Relaxed crystal structures

PrAsO4 (I41/a), relaxed in HSE06:
{"group": "I4_1/a", "origin": 2, "cell": {"a": 5.145, "c": 11.739}, "sites": [["Pr", "4a", 0, 0.25, 0.125], ["As", "4b", 0, 0.25, 0.625], ["O", "16f", 0.1318, 0.0048, 0.7015]]}

RbIO4 (I41/a), relaxed in HSE06:
{"group": "I4_1/a", "origin": 2, "cell": {"a": 6.02, "c": 13.128}, "sites": [["Rb", "4a", 0, 0.25, 0.125], ["I", "4b", 0, 0.25, 0.625], ["O", "16f", 0.1215, 0.0407, 0.7008]]}

NaIO4 (I41/a), relaxed in HSE06:
{"group": "I4_1/a", "origin": 2, "cell": {"a": 5.389, "c": 11.927}, "sites": [["Na", "4a", 0, 0.25, 0.125], ["I", "4b", 0, 0.25, 0.625], ["O", "16f", 0.1473, 0.0183, 0.706]]}
